Relaxed structures: Fm-3m HoAs(100) on F-43m InSb(100)

5 cells of HoAs(100) on 4 of InSb(100), with [031] along [01-1]; the film is strained by +1.3% and +1.3% in the plane and −0.1% along its normal. The learned potential PET-MAD placed the film on the substrate, for up to three pairs of terminations. DFT then relaxed up to 6 Å on each side of the interface, with the rest of the substrate held and the rest of the film rigid, and the same atoms of each slab alone.

The interface (20 As, 20 Ho, 28 In and 28 Sb atoms), relaxed in r2SCAN+rVV10:
96
Lattice="0 9.2313 0 -9.2313 0 0 0 0 44.8" pbc="T T F"
In -6.904 2.287 6.628
Sb -4.215 2.307 6.605
Sb -0.364 2.307 6.603
Sb -8.83 6.923 6.605
Sb -4.979 6.922 6.603
In -2.288 6.902 6.628
In -9.229 4.613 8.298
In -4.61 4.614 8.3
In -9.226 9.23 8.3
In -4.613 9.229 8.298
Sb -6.919 0.013 9.957
Sb -6.92 4.602 9.954
Sb -2.303 4.629 9.957
Sb -2.304 9.218 9.954
In -6.923 2.308 11.57
In -2.308 2.308 11.57
In -6.923 6.923 11.57
In -2.308 6.923 11.57
Sb -4.616 2.308 13.202
Sb 0 2.308 13.202
Sb -4.616 6.923 13.202
Sb 0 6.923 13.202
In -4.616 0 14.834
In 0 0 14.834
In -4.616 4.616 14.834
In 0 4.616 14.834
Sb -6.923 0 16.465
Sb -2.308 0 16.465
Sb -6.923 4.616 16.465
Sb -2.308 4.616 16.465
In -6.923 2.308 18.097
In -2.308 2.308 18.097
In -6.923 6.923 18.097
In -2.308 6.923 18.097
Sb -4.616 2.308 19.729
Sb 0 2.308 19.729
Sb -4.616 6.923 19.729
Sb 0 6.923 19.729
In -4.616 0 21.361
In 0 0 21.361
In -4.616 4.616 21.361
In 0 4.616 21.361
Sb -2.327 0.033 22.976
Sb -6.912 0.058 23.035
Sb -6.942 4.609 22.995
Sb -2.287 4.554 22.965
In -2.424 6.888 24.522
In -7.109 6.946 24.622
In -2.127 2.304 24.689
In -6.778 2.36 24.744
Sb -4.787 6.183 26.152
Sb -0.272 7.692 26.219
Sb -9.061 2.336 26.443
Sb -4.372 2.375 26.426
In -4.429 8.815 26.894
In -0.094 5.09 27.082
As -2.337 4.37 29.366
Ho -5.15 5.204 29.354
As -7.919 6.07 29.432
Ho -3.371 1.62 29.53
As -6.167 2.428 29.517
Ho -1.447 7.123 29.529
As -4.273 8.086 29.508
As -0.639 0.586 29.572
Ho -8.867 3.24 29.626
Ho -7.125 8.954 29.622
Ho -2.419 4.337 32.322
As -5.178 5.257 32.298
Ho -0.607 0.62 32.391
As -3.359 1.58 32.376
Ho -6.105 2.489 32.361
As -8.897 3.384 32.421
Ho -7.963 6.125 32.35
As -1.504 7.08 32.364
Ho -4.272 8.016 32.374
As -7.046 8.905 32.38
As -0.583 0.626 35.215
Ho -3.35 1.55 35.244
As -6.122 2.473 35.215
Ho -8.889 3.396 35.244
As -2.429 4.319 35.215
Ho -5.197 5.242 35.244
As -7.968 6.165 35.215
Ho -1.504 7.089 35.244
As -4.275 8.011 35.215
Ho -7.043 8.935 35.244
Ho -0.584 0.628 38.035
Ho -6.122 2.474 38.035
Ho -2.43 4.321 38.035
Ho -7.969 6.167 38.035
Ho -4.276 8.013 38.035
As -3.35 1.551 38.176
As -8.889 3.397 38.176
As -5.197 5.244 38.176
As -1.504 7.09 38.176
As -7.043 8.936 38.176

The strained slab of Fm-3m HoAs(100) alone (20 As and 20 Ho atoms), relaxed in r2SCAN+rVV10:
40
Lattice="0 9.2313 0 -9.2313 0 0 0 0 22.4" pbc="T T F"
As -0.609 0.635 6.849
As -6.147 2.482 6.849
As -2.455 4.328 6.849
As -7.994 6.174 6.849
As -4.301 8.021 6.849
Ho -3.379 1.559 7.012
Ho -8.917 3.405 7.012
Ho -5.225 5.251 7.012
Ho -1.532 7.098 7.012
Ho -7.071 8.944 7.012
Ho -0.609 0.634 9.757
As -3.378 1.557 9.801
Ho -6.148 2.48 9.757
As -8.917 3.404 9.801
Ho -2.455 4.327 9.757
As -5.225 5.25 9.801
Ho -7.994 6.173 9.757
As -1.532 7.096 9.801
Ho -4.301 8.019 9.757
As -7.071 8.942 9.801
As -0.61 0.632 12.635
As -6.149 2.479 12.635
As -2.456 4.325 12.635
As -7.995 6.171 12.635
As -4.302 8.017 12.635
Ho -3.377 1.556 12.664
Ho -8.916 3.402 12.664
Ho -5.224 5.248 12.664
Ho -1.531 7.095 12.664
Ho -7.07 8.941 12.664
Ho -0.611 0.634 15.455
Ho -6.149 2.481 15.455
Ho -2.457 4.327 15.455
Ho -7.996 6.173 15.455
Ho -4.303 8.019 15.455
As -3.377 1.557 15.596
As -8.916 3.403 15.596
As -5.224 5.25 15.596
As -1.531 7.096 15.596
As -7.07 8.942 15.596

The interface (20 As, 20 Ho, 28 In and 28 Sb atoms), relaxed in r2SCAN+rVV10:
96
Lattice="0 9.2313 0 -9.2313 0 0 0 0 48" pbc="T T F"
Sb -9.226 2.305 7.398
Sb -4.61 6.92 7.398
In -9.227 0.554 9.506
In -9.225 4.045 9.51
In -4.611 5.17 9.506
In -4.609 8.661 9.51
Sb -6.917 0.003 11.034
Sb -2.305 0.004 11.036
Sb -6.92 4.62 11.036
Sb -2.301 4.619 11.034
In -6.903 2.314 12.695
In -2.329 2.313 12.693
In -6.944 6.929 12.693
In -2.288 6.929 12.695
Sb -4.616 2.308 14.317
Sb 0 2.308 14.317
Sb -4.616 6.923 14.317
Sb 0 6.923 14.317
In -4.616 0 15.948
In 0 0 15.948
In -4.616 4.616 15.948
In 0 4.616 15.948
Sb -6.923 0 17.58
Sb -2.308 0 17.58
Sb -6.923 4.616 17.58
Sb -2.308 4.616 17.58
In -6.923 2.308 19.212
In -2.308 2.308 19.212
In -6.923 6.923 19.212
In -2.308 6.923 19.212
Sb -4.616 2.308 20.844
Sb 0 2.308 20.844
Sb -4.616 6.923 20.844
Sb 0 6.923 20.844
In -4.616 0 22.476
In 0 0 22.476
In -4.616 4.616 22.476
In 0 4.616 22.476
Sb -6.923 0 24.108
Sb -2.308 0 24.108
Sb -6.923 4.616 24.108
Sb -2.308 4.616 24.108
In -2.521 6.871 25.738
In -6.715 6.977 25.745
In -6.867 2.257 25.758
In -2.386 2.359 25.756
Sb -0.006 6.935 26.919
Sb -0.013 2.32 27.265
Sb -4.626 2.308 27.592
Sb -4.612 6.928 27.754
In -8.674 4.757 28.619
In -0.562 9.114 28.622
In -3.416 0.094 29.092
In -5.827 4.538 29.081
Sb -2.09 5.029 29.643
Sb -7.151 8.821 29.655
As -3.776 0.482 31.811
As -5.559 4.191 31.813
As -0.053 2.331 31.903
Ho -8.426 5.024 31.903
Ho -4.679 6.957 31.946
Ho -0.915 8.877 31.907
Ho -6.547 1.46 31.994
Ho -2.796 3.213 31.993
As -1.901 6.122 32.006
As -7.452 7.782 32.028
Ho -3.733 0.48 34.773
As -6.5 1.419 34.8
Ho -0.054 2.337 34.772
As -2.836 3.253 34.799
Ho -5.603 4.191 34.774
As -8.358 5.109 34.767
Ho -1.893 6.013 34.805
As -4.668 6.951 34.755
Ho -7.443 7.89 34.811
As -0.98 8.793 34.769
As -3.745 0.489 37.626
As -0.053 2.335 37.626
As -5.592 4.182 37.626
As -1.899 6.028 37.626
As -7.438 7.874 37.626
Ho -6.513 1.413 37.655
Ho -2.821 3.259 37.655
Ho -8.359 5.105 37.655
Ho -4.667 6.951 37.655
Ho -0.974 8.797 37.655
Ho -3.746 0.491 40.446
Ho -0.054 2.337 40.446
Ho -5.593 4.183 40.446
Ho -1.9 6.03 40.446
Ho -7.439 7.876 40.446
As -6.513 1.414 40.587
As -2.821 3.26 40.587
As -8.359 5.106 40.587
As -4.667 6.952 40.587
As -0.974 8.799 40.587
